Relaxed structures from a DFT study of a proton bound to N at the 180° domain wall on (11-20) in wurtzite AlN

They can include metastable forms and reference structures, such as a clean host or a free molecule. Learned potentials proposed many of the starting structures, and made any amorphous part.

The defect with the wall at one place (Al120HN120, charge +1), relaxed in r2SCAN+rVV10:
241
Lattice="9.9454 0 0 0 10.7515 0 -0.0003 2.6871 23.3518" pbc="T T T"
N 2.79 2.964 0.815
Al 4.705 2.976 0.824
N 7.763 2.964 0.816
Al 9.678 2.975 0.824
N 0.303 4.739 0.813
Al 2.219 4.728 0.822
N 5.276 4.74 0.816
Al 7.192 4.727 0.825
N 2.789 8.339 0.814
N 7.763 8.339 0.815
Al 4.705 8.351 0.823
Al 9.679 8.351 0.823
N 0.304 10.114 0.816
Al 2.22 10.103 0.824
N 5.277 10.114 0.816
Al 7.192 10.103 0.824
N 2.803 0.273 2.347
Al 4.693 0.271 2.344
N 7.775 0.273 2.348
Al 9.666 0.27 2.345
N 0.316 2.056 2.349
Al 2.207 2.059 2.345
N 5.289 2.057 2.348
Al 7.179 2.058 2.346
N 2.802 5.649 2.346
Al 4.693 5.647 2.344
N 7.775 5.649 2.348
Al 9.666 5.647 2.344
N 0.316 7.432 2.348
Al 2.207 7.434 2.344
N 5.289 7.432 2.348
Al 7.18 7.434 2.345
N 2.799 2.957 3.898
Al 4.697 2.959 3.897
N 7.772 2.957 3.899
Al 9.669 2.959 3.897
Al 2.21 4.749 3.897
Al 7.183 4.749 3.898
N 0.313 4.751 3.899
N 5.285 4.751 3.899
N 2.799 8.332 3.898
Al 4.697 8.335 3.897
N 7.772 8.333 3.898
Al 9.669 8.335 3.897
N 0.313 10.126 3.899
Al 2.211 10.125 3.897
N 5.285 10.126 3.899
Al 7.183 10.125 3.898
N 0.318 2.059 5.45
N 5.291 2.059 5.45
Al 9.668 5.649 5.45
N 2.804 5.651 5.449
N 7.777 5.651 5.449
Al 2.209 7.436 5.45
N 5.291 7.434 5.449
N 2.804 11.027 5.449
N 7.777 11.027 5.449
Al 9.668 11.025 5.45
Al 2.209 2.061 5.451
Al 7.181 2.061 5.451
Al 4.695 5.649 5.45
N 0.318 7.435 5.45
Al 7.181 7.436 5.45
Al 4.695 11.025 5.45
N 2.794 2.968 6.982
Al 4.71 2.98 6.971
N 7.767 2.968 6.982
Al 9.682 2.981 6.971
N 0.308 4.745 6.983
Al 2.224 4.731 6.971
N 5.281 4.744 6.983
Al 7.196 4.731 6.972
N 2.793 8.344 6.982
N 7.766 8.343 6.982
Al 4.709 8.357 6.97
Al 9.681 8.357 6.97
N 0.307 10.12 6.983
Al 2.223 10.108 6.971
N 5.28 10.12 6.982
Al 7.195 10.108 6.971
Al 2.897 2.045 8.611
Al 7.868 2.046 8.611
N 4.812 2.058 8.614
N 9.784 2.06 8.615
Al 0.411 5.67 8.611
N 2.326 5.657 8.614
Al 5.384 5.669 8.611
N 7.299 5.656 8.615
Al 2.898 7.42 8.61
N 4.812 7.433 8.613
Al 7.868 7.42 8.609
N 9.783 7.433 8.616
Al 0.41 11.048 8.609
N 2.324 11.033 8.614
Al 5.383 11.046 8.61
N 7.298 11.033 8.613
Al 0.428 2.971 10.129
N 2.317 2.967 10.146
Al 5.399 2.965 10.133
N 7.29 2.968 10.146
Al 2.917 4.75 10.13
N 4.806 4.751 10.147
Al 7.886 4.751 10.134
Al 0.426 8.344 10.124
N 2.315 8.34 10.148
Al 5.402 8.342 10.128
N 7.293 8.343 10.146
Al 2.914 10.128 10.131
N 4.804 10.125 10.146
Al 7.886 10.13 10.131
N 9.777 10.128 10.148
N 9.777 4.757 10.151
Al 2.915 2.068 11.688
N 4.811 2.067 11.695
Al 7.882 2.068 11.689
N 9.78 2.081 11.693
Al 0.439 5.648 11.686
N 2.33 5.65 11.698
Al 5.405 5.647 11.69
N 7.305 5.651 11.702
Al 2.928 7.436 11.678
N 4.818 7.441 11.692
Al 7.875 7.446 11.686
N 9.787 7.451 11.718
N 2.323 11.027 11.694
Al 5.402 11.03 11.686
N 7.299 11.026 11.694
Al 0.427 11.052 11.675
Al 0.426 2.957 13.242
N 2.322 2.962 13.248
Al 5.401 2.954 13.244
N 7.301 2.959 13.25
Al 2.929 4.744 13.234
N 4.819 4.75 13.245
Al 7.875 4.745 13.247
N 2.354 8.345 13.245
Al 5.39 8.345 13.233
Al 0.502 8.444 13.159
N 4.819 10.135 13.245
Al 7.878 10.139 13.242
Al 2.934 10.151 13.24
N 9.783 10.159 13.24
N 9.787 4.771 13.266
N 7.293 8.341 13.251
H 9.448 6.89 13.85
N 9.741 7.388 14.71
Al 2.915 2.065 14.8
N 4.811 2.064 14.799
Al 7.883 2.064 14.802
N 9.783 2.069 14.801
N 2.354 5.638 14.807
Al 5.389 5.631 14.803
N 7.292 5.646 14.807
Al 2.937 7.434 14.792
N 4.831 7.439 14.799
Al 7.73 7.456 14.83
Al 0.43 11.038 14.797
N 2.323 11.024 14.795
Al 5.398 11.025 14.801
N 7.297 11.022 14.801
Al 0.502 5.521 14.852
N 2.301 8.317 16.326
Al 2.904 10.126 16.347
N 4.799 10.125 16.349
N 9.776 10.105 16.328
Al 0.426 2.933 16.37
Al 5.4 2.949 16.358
N 2.322 2.953 16.352
N 7.296 2.954 16.353
Al 2.932 4.734 16.373
N 4.817 4.744 16.356
Al 7.876 4.742 16.364
N 9.78 4.729 16.373
Al 0.426 8.341 16.372
Al 5.378 8.341 16.37
N 7.281 8.345 16.375
Al 7.873 10.136 16.357
Al 0.425 5.63 17.924
N 2.318 5.637 17.903
Al 5.394 5.641 17.915
N 7.292 5.643 17.905
Al 2.901 7.427 17.907
N 4.796 7.434 17.902
Al 7.871 7.431 17.921
N 9.773 7.425 17.875
Al 0.418 11.008 17.908
N 2.313 11.01 17.895
Al 5.389 11.018 17.911
N 7.289 11.018 17.903
Al 2.907 12.804 17.91
N 4.804 12.808 17.903
Al 7.876 12.809 17.913
N 9.775 12.796 17.905
N 2.311 8.325 19.445
N 9.771 10.114 19.448
Al 0.418 2.947 19.463
N 2.315 2.949 19.453
Al 5.391 2.953 19.461
N 7.288 2.953 19.456
Al 2.906 4.74 19.464
N 4.803 4.745 19.455
Al 7.875 4.742 19.465
N 9.774 4.742 19.458
Al 0.416 8.327 19.456
Al 5.387 8.33 19.463
N 7.287 8.328 19.456
Al 2.903 10.118 19.457
N 4.8 10.121 19.453
Al 7.873 10.12 19.461
Al 0.42 5.641 21.019
N 2.309 5.644 21.003
Al 5.391 5.644 21.017
N 7.282 5.645 21.006
Al 2.904 7.429 21.013
N 4.794 7.429 21.003
Al 7.876 7.429 21.019
N 9.768 7.426 20.996
Al 0.418 11.017 21.013
N 2.308 11.018 21
Al 5.39 11.02 21.015
N 7.281 11.02 21.003
Al 2.905 12.804 21.016
N 4.795 12.805 21.004
Al 7.877 12.805 21.017
N 9.768 12.802 21.004
Al 0.404 2.972 22.537
N 2.319 2.961 22.535
Al 5.377 2.974 22.537
N 7.292 2.961 22.536
Al 2.891 4.724 22.537
N 4.806 4.737 22.537
Al 7.863 4.725 22.538
N 9.778 4.736 22.538
Al 0.403 8.349 22.533
N 2.318 8.337 22.532
Al 5.376 8.35 22.536
N 7.292 8.338 22.536
Al 2.89 10.101 22.535
N 4.805 10.113 22.535
Al 7.862 10.101 22.536
N 9.777 10.112 22.533

The defect with the wall at one place (Al120HN120, charge +1), relaxed in r2SCAN+rVV10:
241
Lattice="9.9454 0 0 0 10.7515 0 -0.0003 2.6871 23.3518" pbc="T T T"
N 2.804 2.965 0.819
Al 4.719 2.979 0.812
N 7.776 2.966 0.816
Al 9.691 2.98 0.815
N 0.317 4.742 0.819
Al 2.232 4.729 0.817
N 5.29 4.741 0.815
Al 7.205 4.729 0.814
N 2.804 8.341 0.819
N 7.777 8.342 0.816
Al 4.718 8.353 0.81
Al 9.691 8.353 0.816
N 0.318 10.115 0.817
Al 2.23 10.102 0.815
N 5.29 10.116 0.806
Al 7.206 10.105 0.808
Al 4.695 0.273 2.311
N 7.789 0.275 2.343
Al 9.678 0.275 2.329
N 0.326 2.059 2.349
Al 2.215 2.06 2.336
N 5.296 2.056 2.349
Al 7.189 2.06 2.334
Al 4.702 5.65 2.33
N 7.786 5.65 2.348
Al 9.676 5.649 2.337
Al 2.215 7.434 2.337
N 5.298 7.434 2.343
Al 7.189 7.432 2.33
N 2.806 0.271 2.352
N 2.812 5.65 2.351
N 0.326 7.436 2.354
N 2.8 2.955 3.903
Al 4.696 2.974 3.88
N 7.784 2.958 3.894
Al 9.68 2.963 3.889
Al 7.193 4.75 3.889
N 0.32 4.752 3.899
Al 2.215 4.751 3.894
N 5.294 4.752 3.89
N 2.799 8.335 3.906
Al 4.695 8.326 3.881
N 7.782 8.33 3.895
Al 9.677 8.333 3.896
N 0.309 10.134 3.91
Al 2.211 10.124 3.899
N 5.301 10.114 3.862
Al 7.188 10.113 3.866
Al 4.775 11.083 5.341
N 5.3 2.1 5.445
Al 7.187 2.094 5.444
Al 4.696 5.628 5.437
Al 9.679 5.636 5.448
N 5.301 7.415 5.423
Al 7.188 7.42 5.424
N 2.861 11.037 5.426
N 7.697 11.022 5.45
Al 9.592 11.048 5.401
N 0.308 2.05 5.452
Al 2.21 2.061 5.451
N 2.799 5.647 5.453
N 7.782 5.64 5.451
N 0.308 7.442 5.465
Al 2.211 7.44 5.451
N 2.798 2.951 7.006
Al 4.694 2.971 7.006
N 7.779 2.961 7.005
Al 9.675 2.957 7.006
N 0.319 4.745 7.006
Al 2.214 4.75 7.006
N 5.287 4.758 7.006
Al 7.189 4.755 7.006
Al 4.775 8.208 7.006
N 2.862 8.301 7.006
N 7.698 8.33 7.006
Al 9.594 8.278 7.006
N 0.06 10.126 7.004
H 1.07 10.127 6.991
Al 3.039 10.126 7.007
N 5.127 10.126 7.006
Al 7.126 10.126 7.005
N 0.308 7.443 8.546
N 0.308 2.05 8.559
Al 2.21 2.061 8.56
N 5.301 2.1 8.566
Al 7.188 2.093 8.566
N 2.799 5.647 8.558
Al 4.696 5.628 8.574
N 7.782 5.64 8.56
Al 9.679 5.636 8.563
Al 2.21 7.44 8.56
N 5.301 7.415 8.588
Al 7.188 7.419 8.587
N 2.862 11.037 8.586
N 7.699 11.021 8.56
Al 9.595 11.048 8.608
Al 4.774 11.084 8.671
N 2.8 2.957 10.108
Al 4.697 2.973 10.134
N 7.785 2.959 10.116
Al 9.681 2.962 10.124
N 0.321 4.751 10.111
Al 2.216 4.752 10.119
N 5.294 4.752 10.121
Al 7.193 4.75 10.123
N 2.799 8.336 10.105
Al 4.696 8.325 10.132
N 7.782 8.331 10.116
Al 9.677 8.332 10.117
N 0.31 10.133 10.1
Al 2.212 10.125 10.115
N 5.302 10.113 10.148
Al 7.189 10.114 10.146
N 0.322 2.063 11.665
Al 2.218 2.062 11.67
N 5.292 2.059 11.665
Al 7.192 2.062 11.672
N 2.807 5.646 11.663
Al 4.704 5.647 11.676
N 7.781 5.645 11.666
Al 9.678 5.647 11.67
N 0.322 7.44 11.66
Al 2.218 7.436 11.67
N 5.293 7.438 11.671
Al 7.191 7.434 11.677
N 2.802 11.018 11.662
Al 4.698 11.022 11.695
N 7.785 11.022 11.67
Al 9.681 11.024 11.678
N 2.814 2.961 13.212
Al 4.704 2.961 13.229
N 7.786 2.961 13.214
Al 9.676 2.962 13.226
N 0.327 4.746 13.212
Al 2.217 4.747 13.225
N 5.3 4.745 13.216
Al 7.19 4.747 13.227
N 2.813 8.337 13.212
Al 4.703 8.335 13.232
N 7.786 8.338 13.216
Al 9.676 8.335 13.225
N 0.327 10.12 13.214
Al 2.216 10.121 13.228
N 5.301 10.12 13.225
Al 7.192 10.122 13.232
Al 2.232 2.041 14.745
Al 7.206 2.042 14.746
N 0.318 2.053 14.744
N 5.291 2.053 14.746
N 2.804 5.653 14.745
Al 4.719 5.665 14.747
N 7.777 5.654 14.746
Al 9.692 5.665 14.745
N 0.318 7.429 14.744
Al 2.232 7.416 14.745
N 5.291 7.428 14.748
Al 7.205 7.416 14.748
N 2.804 11.029 14.746
N 7.778 11.031 14.748
Al 9.693 11.042 14.747
Al 4.719 11.042 14.753
Al 0.419 2.978 16.384
N 2.334 2.965 16.376
Al 5.392 2.978 16.385
N 7.307 2.966 16.376
Al 2.904 4.728 16.384
N 4.819 4.74 16.377
Al 7.878 4.729 16.384
N 9.793 4.741 16.376
N 2.334 8.34 16.376
N 7.307 8.342 16.377
Al 0.419 8.353 16.384
Al 5.391 8.353 16.386
Al 2.904 10.104 16.386
N 4.819 10.116 16.38
Al 7.879 10.104 16.386
N 9.794 10.116 16.377
Al 0.432 5.647 17.904
N 2.322 5.649 17.907
Al 5.405 5.647 17.904
N 7.295 5.65 17.907
Al 2.918 7.434 17.904
N 4.808 7.432 17.908
Al 7.891 7.434 17.904
N 9.781 7.432 17.907
Al 0.432 11.023 17.905
N 2.322 11.025 17.908
Al 5.405 11.023 17.905
N 7.295 11.025 17.908
Al 2.918 12.81 17.904
N 4.809 12.808 17.907
Al 7.891 12.81 17.904
N 9.781 12.808 17.907
Al 0.43 2.958 19.456
N 2.326 2.956 19.457
Al 5.402 2.958 19.454
N 7.299 2.956 19.456
Al 2.916 4.747 19.456
N 4.813 4.749 19.457
Al 7.888 4.748 19.456
N 9.786 4.75 19.457
Al 0.429 8.334 19.456
N 2.326 8.332 19.457
Al 5.402 8.334 19.456
N 7.299 8.332 19.457
Al 2.916 10.123 19.456
N 4.813 10.125 19.457
Al 7.888 10.123 19.456
N 9.785 10.125 19.458
Al 0.432 5.647 21.008
N 2.322 5.649 21.007
Al 5.405 5.648 21.007
N 7.295 5.65 21.006
Al 2.918 7.434 21.008
N 4.808 7.432 21.006
Al 7.891 7.434 21.008
N 9.781 7.432 21.007
Al 0.432 11.023 21.009
N 2.322 11.024 21.007
Al 5.404 11.023 21.007
N 7.295 11.025 21.007
Al 2.918 12.81 21.008
N 4.808 12.808 21.003
Al 7.892 12.81 21.006
N 9.782 12.808 21.006
Al 0.419 2.978 22.527
N 2.334 2.964 22.539
Al 5.393 2.979 22.52
N 7.308 2.966 22.534
Al 2.904 4.728 22.528
N 4.82 4.741 22.537
Al 7.878 4.729 22.527
N 9.793 4.741 22.539
N 2.334 8.34 22.539
N 7.307 8.341 22.538
Al 0.419 8.352 22.529
Al 5.391 8.353 22.526
Al 2.904 10.103 22.528
N 4.819 10.115 22.536
Al 7.878 10.104 22.527
N 9.794 10.116 22.54

The defect with the wall at one place (Al120HN120, charge +1), relaxed in r2SCAN+rVV10:
241
Lattice="9.9454 0 0 0 10.7515 0 -0.0003 2.6871 23.3518" pbc="T T T"
N 2.795 2.966 0.816
Al 4.71 2.978 0.819
N 7.769 2.966 0.816
Al 9.684 2.978 0.82
N 0.309 4.741 0.817
Al 2.224 4.729 0.82
N 5.282 4.741 0.817
Al 7.197 4.729 0.82
N 2.795 8.342 0.816
N 7.768 8.342 0.816
Al 4.71 8.354 0.82
Al 9.683 8.354 0.82
N 0.309 10.117 0.816
Al 2.224 10.106 0.819
N 5.282 10.117 0.817
Al 7.197 10.105 0.82
N 2.807 0.275 2.348
Al 4.698 0.273 2.34
N 7.78 0.275 2.348
Al 9.671 0.273 2.34
Al 2.212 2.061 2.341
N 5.294 2.059 2.348
Al 7.184 2.061 2.341
Al 4.698 5.649 2.34
Al 9.671 5.649 2.341
N 2.807 5.651 2.348
N 7.78 5.651 2.348
N 0.321 7.435 2.349
Al 2.212 7.437 2.341
N 5.294 7.435 2.348
Al 7.184 7.436 2.341
N 0.321 2.059 2.35
N 2.803 2.959 3.899
Al 4.701 2.962 3.892
N 7.777 2.959 3.899
Al 9.674 2.962 3.894
N 0.318 4.753 3.9
Al 2.215 4.751 3.893
N 5.29 4.753 3.899
Al 7.187 4.751 3.893
N 2.803 8.335 3.899
Al 4.701 8.337 3.893
N 7.777 8.335 3.898
Al 9.674 8.337 3.893
N 0.318 10.13 3.901
Al 2.215 10.127 3.893
N 5.29 10.129 3.899
Al 7.187 10.126 3.893
Al 2.214 2.063 5.447
N 5.295 2.062 5.448
Al 7.185 2.062 5.444
N 2.808 5.653 5.449
Al 4.699 5.653 5.446
N 7.782 5.653 5.448
Al 9.672 5.653 5.446
Al 2.214 7.439 5.448
N 5.294 7.437 5.449
Al 7.184 7.439 5.446
N 2.809 11.03 5.45
Al 4.7 11.027 5.447
N 7.782 11.03 5.449
Al 9.671 11.028 5.446
N 0.322 2.063 5.455
N 0.322 7.438 5.451
N 2.798 2.969 6.983
Al 4.716 2.985 6.963
N 7.769 2.969 6.983
Al 9.679 2.985 6.966
N 0.31 4.746 6.986
Al 2.229 4.734 6.968
N 5.285 4.747 6.981
Al 7.199 4.737 6.967
N 2.798 8.347 6.981
N 7.768 8.347 6.979
Al 4.715 8.359 6.968
Al 9.681 8.364 6.965
N 0.311 10.128 6.985
Al 2.229 10.109 6.967
N 5.285 10.124 6.983
Al 7.199 10.109 6.968
Al 2.92 2.038 8.601
N 4.826 2.057 8.608
Al 7.853 2.051 8.607
N 9.784 2.065 8.639
Al 0.415 5.698 8.596
N 2.327 5.661 8.611
Al 5.39 5.675 8.607
N 7.305 5.659 8.61
Al 2.902 7.426 8.611
N 4.816 7.436 8.612
Al 7.868 7.426 8.609
N 9.784 7.451 8.611
Al 0.423 11.043 8.609
N 2.331 11.034 8.616
Al 5.392 11.041 8.612
N 7.31 11.032 8.617
Al 0.506 3.075 10.043
N 2.349 2.973 10.14
Al 5.39 2.972 10.127
N 7.285 2.969 10.15
Al 2.935 4.774 10.133
N 4.814 4.757 10.142
Al 7.879 4.761 10.136
N 9.777 4.781 10.136
Al 0.427 8.336 10.136
N 2.316 8.342 10.146
Al 5.402 8.333 10.138
N 7.293 8.338 10.148
Al 2.927 10.117 10.128
N 4.811 10.123 10.143
Al 7.876 10.119 10.14
N 9.781 10.143 10.164
H 9.45 1.542 10.734
N 9.738 2.014 11.609
Al 2.934 2.058 11.69
N 4.828 2.064 11.695
Al 7.728 2.078 11.729
N 2.321 5.648 11.69
N 7.295 5.646 11.696
Al 0.428 5.663 11.694
Al 5.396 5.651 11.699
Al 2.913 7.441 11.698
N 4.809 7.44 11.695
Al 7.881 7.44 11.7
N 9.78 7.446 11.697
Al 0.495 10.901 11.748
N 2.349 11.014 11.703
Al 5.386 11.007 11.701
N 7.289 11.02 11.702
N 2.299 2.943 13.223
N 4.797 4.749 13.245
N 9.774 4.731 13.225
Al 2.902 4.751 13.243
N 2.32 8.329 13.25
N 7.294 8.33 13.25
Al 0.424 2.967 13.265
Al 5.376 2.965 13.267
N 7.279 2.97 13.272
Al 7.872 4.761 13.252
Al 0.424 8.309 13.266
Al 5.397 8.325 13.254
Al 2.928 10.111 13.269
N 4.814 10.119 13.253
Al 7.873 10.118 13.26
N 9.778 10.105 13.269
Al 2.9 2.051 14.803
N 4.795 2.058 14.799
Al 7.87 2.055 14.817
N 9.772 2.05 14.77
Al 0.417 5.633 14.804
N 2.312 5.634 14.792
Al 5.389 5.643 14.807
N 7.288 5.642 14.8
Al 2.907 7.428 14.807
N 4.803 7.432 14.8
Al 7.876 7.433 14.809
N 9.774 7.42 14.802
Al 0.424 11.007 14.82
N 2.317 11.013 14.8
Al 5.393 11.017 14.811
N 7.291 11.019 14.802
N 2.311 2.95 16.342
N 4.8 4.744 16.349
N 9.772 4.738 16.344
N 2.315 8.326 16.349
Al 0.416 2.95 16.353
Al 5.387 2.954 16.36
N 7.287 2.952 16.353
Al 2.903 4.743 16.355
Al 7.873 4.745 16.358
Al 0.418 8.323 16.361
Al 5.39 8.328 16.359
N 7.288 8.329 16.352
Al 2.906 10.117 16.362
N 4.803 10.12 16.352
Al 7.875 10.119 16.363
N 9.774 10.117 16.355
Al 0.416 5.638 17.906
N 2.313 5.638 17.898
Al 5.389 5.641 17.909
N 7.287 5.641 17.902
Al 2.903 7.431 17.909
N 4.801 7.432 17.903
Al 7.875 7.432 17.911
N 9.773 7.429 17.903
Al 0.417 11.013 17.913
N 2.314 11.016 17.902
Al 5.389 11.016 17.911
N 7.287 11.017 17.904
Al 2.902 12.807 17.907
N 4.799 12.808 17.902
Al 7.874 12.807 17.912
N 9.773 12.805 17.894
Al 0.417 2.953 19.454
N 2.314 2.952 19.451
Al 5.389 2.954 19.458
N 7.287 2.953 19.455
Al 2.903 4.744 19.456
N 4.801 4.746 19.454
Al 7.876 4.745 19.458
N 9.774 4.744 19.453
Al 0.417 8.328 19.458
N 2.315 8.328 19.454
Al 5.39 8.33 19.458
N 7.287 8.329 19.455
Al 2.904 10.119 19.459
N 4.801 10.121 19.456
Al 7.876 10.12 19.46
N 9.774 10.12 19.456
Al 0.421 5.644 21.011
N 2.311 5.645 21.003
Al 5.394 5.645 21.012
N 7.284 5.646 21.004
Al 2.907 7.431 21.012
N 4.798 7.43 21.005
Al 7.88 7.431 21.013
N 9.77 7.429 21.005
Al 0.421 11.02 21.013
N 2.312 11.022 21.004
Al 5.394 11.021 21.013
N 7.284 11.022 21.005
Al 2.907 12.807 21.011
N 4.798 12.806 21.005
Al 7.88 12.807 21.013
N 9.771 12.805 21.002
Al 0.408 2.975 22.531
N 2.323 2.964 22.535
Al 5.381 2.976 22.532
N 7.296 2.964 22.536
Al 2.894 4.727 22.532
N 4.809 4.739 22.537
Al 7.867 4.727 22.533
N 9.782 4.739 22.537
N 2.323 8.339 22.536
N 7.296 8.34 22.537
Al 0.408 8.351 22.532
Al 5.381 8.351 22.532
Al 2.894 10.103 22.533
N 4.81 10.114 22.537
Al 7.867 10.103 22.534
N 9.783 10.114 22.538

The defect with the wall at one place (Al120HN120, charge +1), relaxed in r2SCAN+rVV10:
241
Lattice="9.9454 0 0 0 10.7515 0 -0.0003 2.6871 23.3518" pbc="T T T"
N 2.798 2.966 0.816
Al 4.713 2.977 0.82
N 7.771 2.966 0.818
Al 9.686 2.977 0.822
N 0.312 4.74 0.818
Al 2.226 4.728 0.821
N 5.285 4.739 0.818
Al 7.2 4.728 0.823
N 2.798 8.341 0.818
N 7.771 8.341 0.819
Al 4.713 8.352 0.822
Al 9.686 8.352 0.823
N 0.311 10.115 0.819
Al 2.226 10.104 0.822
N 5.285 10.114 0.818
Al 7.2 10.104 0.823
N 2.81 0.273 2.348
Al 4.7 0.271 2.339
Al 9.672 0.271 2.342
N 0.323 2.056 2.349
Al 2.213 2.057 2.337
N 5.297 2.055 2.344
Al 7.187 2.058 2.34
N 2.81 5.649 2.348
Al 4.7 5.647 2.34
Al 9.672 5.647 2.341
N 0.323 7.432 2.35
Al 2.213 7.433 2.341
N 5.296 7.431 2.348
Al 7.186 7.433 2.342
N 7.783 0.273 2.35
N 7.783 5.649 2.35
N 2.806 2.957 3.893
Al 4.704 2.957 3.886
N 7.78 2.957 3.898
Al 9.676 2.958 3.895
N 0.32 4.749 3.899
Al 2.217 4.748 3.893
N 5.293 4.747 3.896
Al 7.19 4.748 3.896
N 2.806 8.332 3.897
Al 4.703 8.332 3.893
N 7.779 8.331 3.899
Al 9.676 8.332 3.896
N 0.32 10.124 3.899
Al 2.217 10.123 3.893
N 5.293 10.122 3.894
Al 7.19 10.122 3.896
Al 2.214 2.058 5.431
N 5.296 2.058 5.437
Al 7.194 2.059 5.439
N 2.807 5.644 5.447
Al 4.704 5.646 5.437
Al 9.675 5.646 5.442
Al 2.217 7.435 5.44
N 5.292 7.435 5.448
Al 7.19 7.435 5.442
N 2.806 11.02 5.448
Al 4.705 11.019 5.435
Al 9.675 11.02 5.442
N 0.318 2.06 5.451
N 7.778 5.643 5.454
N 0.32 7.437 5.452
N 7.779 11.019 5.452
N 2.811 2.964 6.983
Al 4.695 2.962 6.964
N 7.783 2.957 7.005
Al 9.677 2.959 6.998
N 0.321 4.744 7
Al 2.21 4.748 6.99
N 5.296 4.743 7
Al 7.189 4.746 7.002
N 2.809 8.335 6.999
Al 4.701 8.334 6.992
N 7.783 8.334 7.001
Al 9.67 8.336 6.998
N 0.32 10.123 7.005
Al 2.209 10.116 6.989
N 5.301 10.117 6.991
Al 7.192 10.119 6.999
Al 2.262 2.03 8.497
N 5.259 2.042 8.499
Al 7.183 2.033 8.509
N 0.343 2.06 8.535
N 7.774 5.644 8.542
N 2.788 5.657 8.524
Al 4.703 5.681 8.504
Al 9.684 5.664 8.519
N 0.302 7.429 8.534
Al 2.215 7.42 8.517
N 5.291 7.43 8.524
Al 7.209 7.413 8.521
N 2.797 11.015 8.524
Al 4.706 11.022 8.501
N 7.774 11.032 8.538
Al 9.694 11.049 8.527
Al 0.507 3.008 10.125
Al 5.292 3.032 10.057
N 7.238 2.978 10.143
Al 2.898 10.083 10.144
N 4.802 10.089 10.138
N 2.426 2.958 10.152
Al 7.88 4.719 10.172
N 9.801 4.728 10.166
Al 2.9 4.764 10.164
N 4.802 4.785 10.162
Al 0.402 8.345 10.167
N 2.317 8.332 10.166
Al 5.393 8.332 10.157
N 7.308 8.341 10.165
Al 7.875 10.109 10.168
N 9.795 10.126 10.176
N 0.083 2.065 11.699
Al 2.976 2.057 11.697
N 4.963 2.057 11.703
Al 7.056 2.062 11.705
H 9.019 2.086 11.688
Al 0.424 5.648 11.697
N 7.298 5.639 11.7
N 2.312 5.651 11.701
Al 5.408 5.66 11.695
Al 2.911 7.439 11.695
N 4.806 7.44 11.701
Al 7.885 7.434 11.694
N 9.773 7.43 11.7
Al 5.325 10.896 11.698
Al 0.5 10.972 11.695
N 2.39 11.021 11.699
N 7.231 10.991 11.701
N 9.789 10.131 13.238
Al 0.503 2.985 13.304
N 2.399 2.957 13.252
N 7.233 2.974 13.283
Al 7.888 4.749 13.256
N 9.789 4.738 13.253
Al 2.91 4.78 13.26
N 4.797 4.789 13.258
Al 0.419 8.325 13.256
N 2.315 8.325 13.253
Al 5.401 8.315 13.269
N 7.298 8.333 13.25
Al 2.907 10.106 13.28
N 4.795 10.103 13.281
Al 7.887 10.125 13.255
Al 5.32 3.021 13.366
Al 2.909 2.049 14.839
N 4.796 2.048 14.842
Al 7.886 2.06 14.809
N 9.788 2.069 14.794
N 2.314 5.646 14.809
N 7.298 5.644 14.802
Al 0.418 5.651 14.817
Al 5.401 5.661 14.826
Al 2.905 7.437 14.816
N 4.804 7.439 14.814
Al 7.883 7.439 14.811
N 9.778 7.439 14.804
Al 0.42 11.019 14.809
N 2.316 11.018 14.808
Al 5.401 11.012 14.825
N 7.298 11.023 14.798
Al 0.418 2.96 16.372
N 2.314 2.958 16.362
Al 5.401 2.957 16.39
N 7.298 2.955 16.355
Al 2.907 4.749 16.366
N 4.808 4.746 16.357
Al 7.882 4.75 16.365
N 9.778 4.749 16.357
Al 0.421 8.334 16.364
N 2.318 8.333 16.358
Al 5.395 8.334 16.37
N 7.292 8.334 16.355
Al 2.908 10.121 16.37
N 4.806 10.124 16.363
Al 7.881 10.124 16.364
N 9.777 10.127 16.352
Al 0.421 5.646 17.916
N 2.319 5.645 17.909
Al 5.394 5.645 17.919
N 7.291 5.645 17.907
Al 2.907 7.436 17.916
N 4.804 7.435 17.91
Al 7.88 7.437 17.914
N 9.777 7.437 17.907
Al 0.421 11.019 17.915
N 2.318 11.021 17.91
Al 5.394 11.019 17.921
N 7.291 11.021 17.907
Al 2.906 12.812 17.922
N 4.804 12.81 17.919
Al 7.881 12.811 17.918
N 9.777 12.81 17.909
Al 0.421 2.958 19.465
N 2.318 2.957 19.463
Al 5.395 2.958 19.471
N 7.292 2.956 19.46
Al 2.907 4.748 19.464
N 4.805 4.748 19.461
Al 7.881 4.748 19.463
N 9.778 4.749 19.459
Al 0.421 8.333 19.463
N 2.318 8.332 19.46
Al 5.394 8.332 19.465
N 7.291 8.332 19.459
Al 2.907 10.123 19.465
N 4.805 10.123 19.463
Al 7.88 10.123 19.463
N 9.777 10.124 19.459
Al 0.424 5.647 21.017
N 2.314 5.649 21.009
Al 5.398 5.647 21.017
N 7.288 5.648 21.008
Al 2.911 7.433 21.017
N 4.801 7.431 21.009
Al 7.884 7.433 21.016
N 9.774 7.432 21.008
Al 0.424 11.022 21.017
N 2.314 11.024 21.009
Al 5.397 11.022 21.019
N 7.288 11.024 21.008
Al 2.911 12.809 21.019
N 4.801 12.806 21.012
Al 7.884 12.809 21.018
N 9.774 12.807 21.009
Al 0.411 2.976 22.536
N 2.325 2.965 22.54
Al 5.385 2.976 22.538
N 7.3 2.965 22.54
Al 2.897 4.727 22.535
N 4.812 4.738 22.538
Al 7.871 4.728 22.535
N 9.785 4.739 22.539
N 2.326 8.341 22.539
N 7.299 8.34 22.54
Al 0.411 8.352 22.536
Al 5.385 8.352 22.536
Al 2.898 10.103 22.536
N 4.812 10.114 22.54
Al 7.871 10.103 22.536
N 9.785 10.115 22.539
